Relaxed structures from a DFT study of an N dangling bond (backed by two Ga and one Al) near the interface of Si3N4 on the polar faces of Al0.25Ga0.75N

They can include metastable forms and reference structures, such as a clean host or a free molecule. Learned potentials proposed many of the starting structures, and made any amorphous part.

A reaction's end (Al20Ga55H22N146Si50, charge +1), relaxed in r2SCAN:
293
Lattice="11.4786 0 0 -0.4415 11.4701 0 -0.3003 -0.2072 23.7841" pbc="T T T"
H 7.252 10.297 0.007
N 10.186 1.187 0.454
N 0.04 6.628 0.538
N 9.171 4.403 0.675
N 6.971 1.983 0.776
N 3.822 2.713 0.83
N 0.741 3.516 0.83
N 6.087 5.028 0.76
N 2.12 8.894 0.826
N 10.559 9.675 0.809
N 4.296 11.077 0.77
N 1.633 0.409 0.922
N 3.098 5.801 0.931
N 8.302 7.366 0.909
N 5.24 8.044 0.897
N 7.461 10.422 0.988
Ga 8.82 2.509 1.242
Al 0.408 1.67 1.341
Ga 10.14 7.853 1.328
Al 9.249 10.953 1.309
Ga 6.501 0.202 1.444
Ga 3.345 0.889 1.436
Ga 5.616 3.248 1.424
Ga 10.957 4.88 1.396
Ga 7.835 5.574 1.445
Al 4.753 6.278 1.445
Ga 1.788 7.046 1.37
Al 0.835 10.182 1.402
Ga 2.561 4.102 1.454
Ga 6.984 8.62 1.536
Ga 3.889 9.319 1.49
N 8.768 2.504 3.213
N 9.22 10.932 3.219
N 0.349 1.75 3.254
N 5.665 3.311 3.343
N 10.959 4.839 3.303
N 10.099 7.838 3.283
N 0.857 10.074 3.311
N 6.523 0.218 3.354
N 3.484 0.952 3.375
N 2.572 4.053 3.396
N 7.82 5.544 3.361
N 4.82 6.325 3.362
N 1.732 7.108 3.362
N 6.943 8.613 3.44
N 3.894 9.32 3.411
Ga 1.675 0.439 3.921
Ga 10.094 1.232 3.934
Ga 9.197 4.285 3.944
Al 3.036 5.827 3.927
Ga 10.546 9.643 3.927
Ga 6.993 2.011 3.956
Ga 3.888 2.748 3.993
Ga 0.799 3.512 3.964
Al 6.084 5.06 3.974
Ga -0.036 6.606 3.99
Ga 8.331 7.342 3.976
Al 5.211 8.076 4.012
Al 2.131 8.853 3.993
Ga 7.455 10.428 3.97
Ga 4.331 11.14 4.036
N 2.995 5.84 5.845
N 1.689 0.458 5.886
N 10.09 1.226 5.879
N 6.984 1.955 5.9
N 3.893 2.748 5.924
N 0.771 3.54 5.912
N 9.248 4.292 5.886
N 6.102 5.037 5.851
N -0.035 6.555 5.935
N 8.332 7.357 5.905
N 5.188 8.126 5.886
N 2.16 8.85 5.891
N 10.532 9.65 5.873
N 7.416 10.455 5.911
N 4.367 11.127 5.976
Al 6.543 0.208 6.538
Ga 8.762 2.497 6.519
Ga 5.663 3.259 6.542
Ga 2.565 4.049 6.526
Al 10.979 4.798 6.519
Ga 7.87 5.553 6.496
Ga 4.77 6.317 6.52
Al 1.718 7.093 6.493
Ga 10.11 7.871 6.532
Ga 6.973 8.639 6.506
Al 3.889 9.361 6.524
Ga 9.208 10.913 6.541
Ga 3.448 0.961 6.566
Ga 0.381 1.735 6.558
Ga 0.828 10.142 6.551
N 6.535 0.213 8.433
N 10.989 4.787 8.412
N 7.825 5.55 8.427
N 1.725 7.093 8.378
N 6.944 8.624 8.444
N 3.92 9.327 8.409
N 3.42 0.999 8.522
N 0.415 1.697 8.523
N 8.756 2.499 8.452
N 5.629 3.281 8.49
N 2.609 4.003 8.481
N 4.826 6.313 8.473
N 10.105 7.908 8.469
N 0.844 10.189 8.519
N 9.21 10.913 8.487
Ga 9.198 4.31 9.032
Ga -0.04 6.6 9.028
Ga 8.314 7.357 9.016
Al 5.221 8.089 9.031
Ga 10.086 1.232 9.113
Ga 6.979 1.995 9.097
Al 3.896 2.754 9.107
Ga 0.839 3.514 9.135
Al 6.106 5.031 9.053
Ga 3.019 5.812 9.092
Ga 2.152 8.854 9.114
Ga 7.427 10.405 9.087
Ga 4.307 11.131 9.07
Al 1.715 0.451 9.171
Ga 10.557 9.69 9.191
N 6.128 4.999 10.943
N -0.017 6.64 10.948
N 8.343 7.379 10.922
N 5.21 8.086 10.915
N 3.902 2.762 11.003
N 9.193 4.311 10.951
N 2.965 5.839 11.037
N 7.431 10.409 11.044
N 4.262 11.048 11.007
N 1.686 0.453 11.094
N 10.068 1.294 11.054
N 7.039 1.979 11.063
N 0.817 3.493 11.131
N 2.179 8.804 11.079
N 10.557 9.753 11.206
Ga 10.966 4.865 11.528
Ga 6.465 0.165 11.591
Al 8.786 2.578 11.581
Ga 5.669 3.228 11.633
Ga 7.86 5.619 11.585
Ga 4.783 6.271 11.557
Ga 10.098 7.899 11.603
Ga 6.983 8.594 11.564
Al 3.928 9.266 11.608
Ga 3.475 0.967 11.714
Al 0.351 1.706 11.657
Al 1.67 7.068 11.677
Ga 2.603 4.056 11.784
Ga 9.13 11.023 11.759
Ga 0.943 10.115 11.867
H 0.226 1.51 13.235
H 3.722 1.124 13.292
N 6.096 0.008 13.422
N 8.943 2.946 13.387
N 10.793 5.201 13.454
N 8.074 5.771 13.499
N 5.008 6.111 13.453
N 1.395 7.15 13.549
N 9.993 7.818 13.496
N 6.981 8.285 13.451
N 4.059 8.693 13.557
N 5.578 3.143 13.727
N 2.954 4.276 13.658
N 9.024 -0.003 13.802
N 1.577 9.831 13.812
H 6.551 3.396 13.941
H -0.015 4.535 13.872
Si 9.147 4.566 13.936
H 4.261 9.629 13.949
Si 8.396 7.416 14.006
Si 5.49 7.62 14.042
Si -0.213 6.841 14.116
Si 4.558 4.658 14.21
H 0.444 2.655 14.294
Si 2.384 8.343 14.315
Si 5.609 1.345 14.446
H 9.324 10.972 14.352
Si 6.96 11.183 14.483
Si 8.84 1.722 14.566
N 0.553 3.39 15.008
N 7.262 1.385 15.147
Si 2.175 3.9 15.121
Si 0.9 10.608 15.104
N 1.531 0.81 15.374
N 10.674 10.653 15.527
N 9.201 4.322 15.605
N 3.375 2.744 15.713
N 8.466 7.856 15.715
N 4.662 0.47 15.772
N 10.094 1.839 15.772
N 5.69 7.655 15.756
N 6.591 10.177 15.79
N 4.713 4.842 15.944
N -0.381 6.792 15.871
Si 10.616 3.461 16.028
N 2.808 8.046 16.009
Si -0.095 0.814 16.127
Si 3.027 1.181 16.142
H 9.04 5.119 16.207
N 1.952 5.254 16.251
Si 7.037 8.588 16.294
Si 9.807 7.586 16.748
Si 4.373 7.932 16.747
N 1.287 10.028 16.747
Si 4.546 3.353 16.837
Si 5.268 10.864 16.771
H 6.433 2.076 16.929
Si 0.502 5.754 17.006
Si 3.447 5.399 17.05
Si -0.364 10.203 17.144
Si 2.51 9.169 17.446
N 4.247 9.579 17.389
N 11.072 4.212 17.472
N 5.709 2.38 17.588
H 6.805 6.055 17.711
N 2.602 1.354 17.793
N 10.306 8.919 17.791
N -0.138 0.322 17.856
N 9.399 6.441 17.949
N 6.854 0.123 18.028
N 4.059 6.705 17.955
N 7.086 8.767 18.011
N 3.506 4.013 18.06
H 2.028 0.625 18.189
H 8.788 2.136 18.418
N 0.609 6.746 18.449
Si 7.93 6.003 18.658
Si 7.376 10.362 18.726
Si 2.678 2.74 18.787
Si 10.062 3.891 18.907
Si 5.918 1.277 18.997
N 9.634 2.208 18.981
N 8.354 4.436 19.203
Si 10.568 6.518 19.23
N 2.109 8.854 19.19
Si 10.366 0.689 19.262
N 8.981 10.677 19.346
Si 10.112 9.303 19.488
Si 6.504 8.133 19.573
Si 4.274 6.282 19.671
N 4.984 -0.06 19.814
N 1.307 3.037 19.821
Si 1.609 7.274 19.793
N 10.927 4.981 19.939
N 3.816 2.308 19.982
N 5.434 4.899 20.031
N 2.569 5.866 20.136
N 7.5 6.873 20.117
N 4.897 7.927 20.129
N 9.904 7.782 20.177
N 6.641 9.766 20.174
N 6.415 2.459 20.253
Si 7.112 4.047 20.291
N 2.148 0.325 20.372
N -0.029 9.899 20.448
Si 1.713 10.069 20.428
Si 1.128 4.662 20.463
Si 3.779 0.746 20.649
Si 4.9 3.368 20.617
Si 4.779 9.735 20.65
Si 1.131 1.606 20.896
N 10.992 0.956 20.986
H -0.39 10.708 20.969
Si 8.697 7.399 21.327
N 0.707 7.376 21.421
H 0.165 8.24 21.377
H 7.642 0.944 21.529
N 3.132 9.878 21.53
Si 7.252 10.11 21.774
N 8.348 0.331 21.959
N 7.344 4.308 22.044
N 0.775 4.834 22.182
N 9.543 6.043 22.223
N 8.213 8.777 22.19
N 4.09 0.949 22.335
Si 9.802 1.273 22.343
N 4.52 3.639 22.279
N 5.524 10.148 22.263
N 1.668 2.3 22.392
N 10.101 3.046 22.374
H 5.473 6.162 22.393
Si -0.16 6.248 22.497
Si 8.96 4.419 22.68
Si 5.76 4.769 22.784
Si 4.035 10.816 22.798
Si 3.409 2.414 22.89
Si 0.37 3.356 22.889
H 6.592 1.736 23.541
H 1.894 8.662 23.588
H 10.204 9.442 23.569
H 7.946 7.317 23.682
H 4.966 7.897 23.66

A reaction's end (Al20Ga55H22N146Si50, charge +1), relaxed in r2SCAN:
293
Lattice="11.4786 0 0 -0.4415 11.4701 0 -0.3003 -0.2072 23.7841" pbc="T T T"
N 10.197 1.205 0.501
N 0.044 6.62 0.53
N 7.521 10.417 0.633
N 9.169 4.393 0.685
N 6.989 1.982 0.758
N 3.823 2.713 0.843
N 0.753 3.518 0.839
N 6.087 5.017 0.771
N 2.125 8.892 0.823
N 10.579 9.671 0.795
N 4.276 11.083 0.794
N 1.639 0.415 0.928
N 3.109 5.803 0.924
N 8.322 7.347 0.917
N 5.246 8.042 0.877
Ga 6.57 0.141 1.324
Ga 8.83 2.511 1.265
Ga 10.147 7.85 1.322
Al 9.239 10.938 1.26
Al 0.418 1.674 1.364
Ga 5.625 3.226 1.431
Ga 10.96 4.878 1.399
Ga 7.841 5.578 1.45
Al 4.762 6.284 1.447
Ga 1.793 7.045 1.363
Ga 7.019 8.675 1.415
Al 0.844 10.184 1.402
Ga 3.351 0.889 1.462
Ga 2.567 4.11 1.462
Ga 3.897 9.312 1.487
N 8.776 2.503 3.222
N 9.218 10.924 3.178
N 6.551 0.197 3.266
N 0.36 1.749 3.269
N 5.674 3.301 3.343
N 10.964 4.837 3.305
N 10.112 7.838 3.278
N 0.865 10.075 3.31
N 3.492 0.953 3.39
N 2.58 4.055 3.402
N 7.824 5.54 3.363
N 4.83 6.322 3.358
N 1.739 7.106 3.357
N 6.952 8.632 3.354
N 3.899 9.314 3.404
Ga 1.684 0.435 3.931
Ga 10.098 1.221 3.921
Ga 7 1.985 3.929
Ga 9.201 4.286 3.948
Al 3.045 5.83 3.928
Ga 8.328 7.356 3.938
Ga 10.549 9.643 3.911
Ga 7.463 10.421 3.937
Ga 3.895 2.748 3.997
Ga 0.806 3.514 3.97
Al 6.092 5.054 3.971
Ga -0.03 6.605 3.988
Al 5.234 8.081 3.979
Al 2.139 8.85 3.989
Ga 4.36 11.136 4.001
N 6.108 5.032 5.847
N 3.003 5.84 5.845
N 1.697 0.454 5.89
N 10.097 1.22 5.869
N 6.989 1.943 5.88
N 3.9 2.747 5.926
N 0.779 3.539 5.916
N 9.254 4.29 5.888
N -0.028 6.553 5.933
N 8.333 7.36 5.878
N 5.204 8.125 5.861
N 2.168 8.847 5.886
N 10.537 9.65 5.86
N 7.423 10.451 5.885
N 4.384 11.125 5.951
Al 6.553 0.201 6.526
Ga 8.766 2.49 6.507
Ga 5.674 3.252 6.534
Ga 2.573 4.049 6.527
Al 10.985 4.797 6.52
Ga 7.876 5.557 6.484
Ga 4.78 6.319 6.51
Al 1.724 7.092 6.491
Ga 10.111 7.87 6.517
Ga 6.981 8.639 6.493
Al 3.903 9.359 6.505
Ga 0.833 10.136 6.546
Ga 9.212 10.909 6.53
Ga 3.462 0.954 6.557
Ga 0.386 1.732 6.555
N 6.542 0.209 8.424
N 8.76 2.495 8.443
N 10.995 4.785 8.412
N 7.831 5.55 8.418
N 1.731 7.09 8.377
N 6.95 8.622 8.434
N 3.929 9.325 8.396
N 3.429 0.993 8.516
N 0.42 1.695 8.521
N 5.638 3.277 8.485
N 2.616 4.001 8.482
N 4.833 6.312 8.466
N 10.108 7.906 8.458
N 0.849 10.184 8.514
N 9.214 10.909 8.479
Ga 9.202 4.307 9.025
Al 6.112 5.029 9.046
Ga -0.037 6.599 9.023
Ga 8.319 7.355 9.01
Al 5.227 8.087 9.024
Ga 10.091 1.229 9.107
Ga 6.986 1.99 9.092
Al 3.903 2.749 9.102
Ga 0.845 3.512 9.133
Ga 3.026 5.81 9.09
Ga 2.16 8.852 9.107
Ga 7.432 10.402 9.082
Ga 4.315 11.126 9.065
Al 1.722 0.447 9.163
Ga 10.562 9.686 9.183
N 9.197 4.308 10.948
N 6.132 4.997 10.94
N -0.014 6.639 10.945
N 8.347 7.377 10.918
N 5.215 8.082 10.911
N 10.072 1.29 11.05
N 3.907 2.759 11.001
N 2.971 5.836 11.037
N 7.434 10.406 11.042
N 4.269 11.043 11.004
N 1.69 0.449 11.086
N 7.043 1.974 11.061
N 0.822 3.491 11.131
N 2.185 8.801 11.075
N 10.561 9.749 11.202
Ga 10.97 4.864 11.524
Ga 6.469 0.161 11.595
Al 8.79 2.574 11.578
Ga 5.674 3.224 11.628
Ga 7.864 5.617 11.582
Ga 4.789 6.269 11.559
Ga 10.101 7.896 11.602
Ga 6.987 8.591 11.563
Al 3.933 9.261 11.606
Ga 3.478 0.962 11.712
Al 0.356 1.701 11.652
Al 1.673 7.066 11.674
Ga 2.609 4.053 11.784
Ga 9.135 11.019 11.753
Ga 0.947 10.112 11.863
H 0.232 1.504 13.23
H 3.706 1.111 13.287
N 6.105 0.011 13.43
N 8.943 2.941 13.386
N 10.796 5.199 13.454
N 8.078 5.771 13.498
N 5.014 6.109 13.459
N 1.398 7.145 13.548
N 9.995 7.818 13.497
N 6.984 8.284 13.451
N 4.062 8.69 13.558
N 5.585 3.138 13.733
N 2.96 4.271 13.664
N 9.027 -0.009 13.805
N 1.576 9.825 13.816
H 6.559 3.394 13.94
H -0.011 4.533 13.868
Si 9.149 4.564 13.932
H 4.263 9.626 13.949
Si 8.398 7.417 14.011
Si 5.496 7.619 14.049
Si -0.21 6.841 14.117
Si 4.564 4.654 14.214
H 0.451 2.649 14.295
Si 2.386 8.338 14.315
H 9.328 10.967 14.354
Si 5.629 1.346 14.459
Si 6.966 11.172 14.495
Si 8.846 1.715 14.565
N 0.558 3.384 15.008
Si 2.177 3.898 15.124
Si 0.897 10.596 15.11
N 7.273 1.38 15.164
N 1.533 0.8 15.377
N 10.671 10.646 15.537
N 9.205 4.32 15.602
N 3.378 2.738 15.722
N 8.468 7.857 15.722
N 4.675 0.475 15.784
N 10.099 1.836 15.771
N 5.695 7.653 15.764
N 6.594 10.166 15.801
N -0.378 6.801 15.875
Si 10.62 3.458 16.024
N 4.715 4.836 15.952
N 2.808 8.04 16.009
Si -0.095 0.807 16.129
Si 3.032 1.172 16.138
H 9.054 5.124 16.197
N 1.946 5.248 16.261
Si 7.043 8.581 16.327
Si 4.373 7.93 16.75
Si 4.546 3.349 16.847
Si 9.813 7.599 16.753
N 1.281 10.017 16.753
Si 5.273 10.847 16.776
H 6.459 2.104 16.993
Si 0.492 5.755 17.014
Si 3.442 5.395 17.055
Si -0.367 10.2 17.16
N 4.24 9.573 17.393
N 11.066 4.209 17.471
Si 2.505 9.159 17.452
N 5.716 2.396 17.638
H 6.812 6.048 17.654
N 2.612 1.337 17.793
N 10.291 8.928 17.815
N -0.138 0.323 17.86
N 9.409 6.449 17.95
N 4.052 6.7 17.955
N 7.089 8.735 18.047
N 6.831 0.094 18.051
N 3.504 4.008 18.068
H 2.037 0.608 18.188
H 8.792 2.127 18.382
N 0.591 6.745 18.461
Si 7.927 6.016 18.611
Si 2.688 2.723 18.785
Si 7.314 10.323 18.827
Si 10.042 3.893 18.898
Si 5.853 1.22 18.978
N 9.617 2.208 18.976
N 8.33 4.438 19.169
N 2.094 8.85 19.191
Si 10.363 0.695 19.258
Si 10.552 6.526 19.255
N 8.952 10.697 19.378
Si 10.076 9.309 19.515
Si 6.492 8.119 19.639
Si 4.247 6.301 19.67
N 1.341 3.035 19.832
Si 1.596 7.273 19.796
N 5 -0.069 19.866
N 3.88 2.268 19.939
N 10.914 4.969 19.936
N 5.421 4.875 20.011
N 2.557 5.86 20.134
N 7.47 6.79 20.115
N 9.845 7.786 20.205
N 4.877 7.878 20.176
N 6.449 2.468 20.29
Si 7.091 4.208 20.299
N 6.616 9.713 20.259
N 2.137 0.329 20.36
Si 1.7 10.065 20.43
Si 1.121 4.658 20.459
N -0.046 9.896 20.46
Si 4.845 3.397 20.637
Si 3.768 0.715 20.673
Si 4.864 9.725 20.712
Si 1.12 1.605 20.895
N 10.985 0.97 20.979
H -0.4 10.713 20.974
H 8.598 -0.037 21.054
H 6.824 1.977 21.103
Si 8.648 7.334 21.358
N 0.681 7.361 21.407
H 0.142 8.228 21.372
N 3.101 9.893 21.529
N 8.511 0.138 22.059
N 7.333 4.296 22.053
N 0.779 4.822 22.177
N 9.545 5.987 22.213
N 4.502 3.633 22.288
N 8.077 8.567 22.325
N 4.08 0.946 22.351
Si 9.829 1.23 22.422
N 1.663 2.289 22.397
N 10.111 3.021 22.403
H 5.456 6.141 22.383
N 5.44 10.091 22.36
Si -0.169 6.228 22.494
Si 7.197 10.018 22.549
Si 8.969 4.386 22.695
Si 5.749 4.765 22.813
Si 3.963 10.792 22.829
Si 3.386 2.397 22.914
Si 0.37 3.35 22.899
H 6.63 1.767 23.522
H 4.928 7.893 23.639
H 1.897 8.662 23.585
H 10.254 9.427 23.555
H 7.989 7.341 23.682

A reaction's end (Al20Ga55H22N146Si50, charge +1), relaxed in r2SCAN under constraints:
293
Lattice="11.4786 0 0 -0.4415 11.4701 0 -0.3003 -0.2072 23.7841" pbc="T T T"
N 10.197 1.222 0.518
N 0.042 6.629 0.528
N 7.521 10.422 0.648
N 9.171 4.403 0.684
N 3.823 2.723 0.838
N 0.754 3.526 0.839
N 6.089 5.022 0.767
N 2.123 8.901 0.827
N 10.575 9.68 0.794
N 4.282 11.088 0.795
N 1.636 0.425 0.936
N 7 1.993 0.911
N 3.106 5.811 0.93
N 8.318 7.354 0.918
N 5.244 8.049 0.879
Ga 6.574 0.196 1.329
Ga 8.792 2.515 1.269
Ga 10.148 7.857 1.321
Al 9.242 10.958 1.266
Al 0.414 1.686 1.373
Ga 5.649 3.213 1.424
Ga 10.955 4.878 1.399
Al 4.768 6.282 1.441
Ga 1.792 7.053 1.365
Ga 7.01 8.681 1.427
Al 0.845 10.194 1.408
Ga 3.354 0.902 1.455
Ga 2.572 4.11 1.46
Ga 7.835 5.572 1.453
Ga 3.899 9.323 1.49
N 9.22 10.932 3.185
N 6.549 0.186 3.293
N 0.365 1.757 3.278
N 8.796 2.518 3.255
N 10.966 4.848 3.307
N 10.111 7.845 3.276
N 0.865 10.081 3.315
N 3.494 0.96 3.39
N 5.66 3.319 3.362
N 2.578 4.064 3.403
N 7.825 5.547 3.368
N 4.829 6.331 3.358
N 1.738 7.114 3.359
N 6.954 8.635 3.36
N 3.897 9.319 3.408
Ga 1.689 0.444 3.929
Ga 10.101 1.231 3.929
Ga 7 1.996 3.905
Al 3.046 5.836 3.925
Ga 8.328 7.359 3.94
Ga 10.548 9.651 3.911
Ga 7.464 10.426 3.943
Ga 3.897 2.757 3.996
Ga 0.806 3.523 3.97
Ga 9.205 4.295 3.955
Al 6.089 5.061 3.974
Ga -0.03 6.613 3.986
Al 5.232 8.087 3.98
Al 2.139 8.857 3.989
Ga 4.359 11.142 4.004
N 3.003 5.848 5.846
N 1.699 0.46 5.893
N 10.101 1.225 5.88
N 6.989 1.951 5.877
N 3.898 2.753 5.931
N 0.779 3.547 5.92
N 9.255 4.301 5.898
N 6.109 5.043 5.854
N -0.027 6.561 5.935
N 8.335 7.367 5.882
N 5.205 8.132 5.864
N 2.169 8.854 5.889
N 10.539 9.655 5.864
N 7.427 10.456 5.894
N 4.381 11.131 5.959
Al 6.554 0.211 6.519
Ga 8.763 2.496 6.501
Ga 5.676 3.257 6.526
Ga 2.573 4.056 6.525
Al 10.986 4.805 6.521
Ga 7.877 5.565 6.486
Ga 4.78 6.326 6.508
Al 1.725 7.098 6.489
Ga 10.113 7.877 6.516
Ga 6.982 8.645 6.492
Al 3.903 9.367 6.505
Ga 0.835 10.144 6.544
Ga 9.214 10.916 6.531
Ga 3.462 0.962 6.556
Ga 0.388 1.739 6.554
N 6.543 0.215 8.423
N 8.761 2.502 8.444
N 10.996 4.793 8.416
N 7.832 5.558 8.423
N 1.731 7.097 8.378
N 6.951 8.627 8.436
N 3.929 9.331 8.399
N 3.43 1 8.52
N 0.422 1.702 8.525
N 5.638 3.284 8.486
N 2.616 4.009 8.484
N 4.833 6.319 8.469
N 10.109 7.912 8.46
N 0.851 10.192 8.517
N 9.216 10.916 8.483
Ga 9.202 4.313 9.021
Al 6.113 5.035 9.041
Ga -0.036 6.606 9.021
Ga 8.32 7.362 9.008
Al 5.228 8.093 9.022
Ga 10.091 1.236 9.103
Ga 6.986 1.996 9.085
Al 3.904 2.757 9.097
Ga 0.845 3.519 9.129
Ga 3.027 5.817 9.086
Ga 2.161 8.859 9.104
Ga 7.433 10.408 9.076
Ga 4.317 11.134 9.058
Al 1.723 0.455 9.163
Ga 10.563 9.693 9.18
N 9.197 4.314 10.947
N 6.133 5.004 10.939
N -0.014 6.646 10.947
N 8.348 7.384 10.919
N 5.216 8.088 10.912
N 10.073 1.297 11.05
N 3.907 2.766 11.002
N 2.972 5.843 11.039
N 7.436 10.411 11.039
N 4.27 11.049 11.002
N 1.694 0.457 11.093
N 7.043 1.979 11.06
N 0.823 3.498 11.133
N 2.185 8.807 11.076
N 10.563 9.755 11.203
Ga 10.969 4.87 11.52
Ga 6.471 0.165 11.587
Al 8.79 2.579 11.575
Ga 5.677 3.231 11.619
Ga 7.866 5.623 11.576
Ga 4.791 6.275 11.552
Ga 10.102 7.903 11.599
Ga 6.989 8.598 11.559
Al 3.933 9.268 11.6
Ga 3.484 0.968 11.705
Al 0.356 1.709 11.652
Al 1.673 7.072 11.67
Ga 9.136 11.026 11.746
Ga 2.609 4.06 11.774
Ga 0.947 10.119 11.856
H 0.232 1.519 13.232
H 3.748 1.128 13.288
N 6.102 0.001 13.423
N 8.939 2.946 13.384
N 10.793 5.204 13.452
N 8.075 5.776 13.497
N 5.013 6.113 13.458
N 1.399 7.145 13.55
N 9.995 7.821 13.496
N 6.982 8.29 13.451
N 4.061 8.693 13.558
N 5.583 3.143 13.727
N 2.961 4.284 13.666
N 9.024 -0.005 13.803
N 1.576 9.825 13.816
H 6.558 3.393 13.936
H -0.016 4.537 13.865
Si 9.146 4.567 13.931
H 4.263 9.63 13.947
Si 8.397 7.422 14.009
Si 5.495 7.626 14.047
Si -0.213 6.843 14.117
Si 4.573 4.657 14.213
H 0.45 2.657 14.293
Si 2.387 8.342 14.31
Si 5.615 1.342 14.437
H 9.324 10.969 14.35
Si 6.963 11.175 14.489
Si 8.84 1.718 14.56
N 0.555 3.393 15.007
Si 2.17 3.907 15.127
Si 0.891 10.593 15.109
N 7.262 1.382 15.151
N 1.523 0.797 15.371
N 10.667 10.64 15.537
N 9.201 4.323 15.601
N 3.364 2.738 15.704
N 8.468 7.863 15.719
N 4.668 0.474 15.778
N 10.096 1.838 15.766
N 5.694 7.656 15.762
N 6.591 10.174 15.8
N -0.379 6.802 15.876
Si 10.615 3.46 16.025
N 4.719 4.83 15.95
N 2.813 8.041 16.01
Si -0.105 0.803 16.128
Si 3.017 1.173 16.134
H 9.049 5.125 16.198
N 1.954 5.253 16.272
Si 7.042 8.587 16.319
Si 4.537 3.337 16.831
Si 9.807 7.596 16.756
Si 4.378 7.925 16.756
N 1.28 10.014 16.752
Si 5.279 10.861 16.783
H 6.448 2.072 16.959
Si 0.487 5.758 17.019
Si 3.456 5.394 17.062
Si -0.369 10.198 17.16
N 4.236 9.577 17.385
N 11.066 4.217 17.468
Si 2.499 9.157 17.461
N 5.679 2.331 17.588
H 6.809 6.027 17.65
N 2.598 1.352 17.784
N 10.292 8.924 17.816
N -0.142 0.319 17.857
N 9.398 6.45 17.953
N 4.058 6.702 17.96
N 7.087 8.743 18.038
N 6.843 0.094 18.061
N 3.51 3.999 18.06
H 2.03 0.62 18.186
H 8.774 2.131 18.42
N 0.584 6.751 18.462
Si 7.917 5.992 18.616
Si 2.674 2.727 18.792
Si 7.335 10.327 18.821
Si 10.047 3.892 18.899
Si 5.899 1.241 19.017
N 9.633 2.209 18.961
N 8.341 4.427 19.173
N 2.097 8.844 19.19
Si 10.373 0.702 19.264
Si 10.543 6.531 19.256
N 8.964 10.694 19.378
Si 10.087 9.306 19.518
Si 6.488 8.111 19.622
Si 4.256 6.284 19.684
N 1.306 3.04 19.812
Si 1.595 7.268 19.801
N 5.002 -0.057 19.863
N 10.912 4.98 19.935
N 3.815 2.285 19.977
N 5.411 4.894 20.017
N 2.55 5.854 20.125
N 7.469 6.8 20.095
N 6.396 2.506 20.184
N 9.84 7.789 20.211
N 4.876 7.884 20.17
N 6.61 9.704 20.238
N 2.132 0.321 20.343
Si 7.101 4.1 20.29
Si 1.708 10.063 20.434
Si 1.117 4.656 20.465
N -0.041 9.888 20.466
Si 4.87 3.375 20.613
Si 3.758 0.723 20.668
Si 4.862 9.738 20.72
Si 1.123 1.607 20.891
N 10.995 0.967 20.971
H -0.39 10.719 20.965
H 8.392 11.2 21.096
Si 8.633 7.301 21.338
N 0.682 7.362 21.405
H 0.149 8.233 21.373
N 3.116 9.887 21.526
H 6.684 1.51 21.947
N 7.342 4.314 22.03
N 8.683 -0.033 22.083
N 0.769 4.824 22.178
N 9.542 5.993 22.209
N 4.512 3.627 22.271
N 7.988 8.546 22.268
N 4.02 0.932 22.35
Si 9.844 1.207 22.442
N 1.658 2.301 22.386
N 10.109 3.012 22.398
H 5.458 6.129 22.389
N 5.458 10.123 22.352
Si -0.17 6.232 22.498
Si 7.201 10.042 22.613
H 6.608 1.566 22.706
Si 8.958 4.372 22.695
Si 5.76 4.747 22.803
Si 3.969 10.811 22.834
Si 3.395 2.412 22.905
Si 0.364 3.348 22.899
H 4.93 7.893 23.641
H 1.897 8.673 23.59
H 10.277 9.459 23.554
H 7.959 7.276 23.682
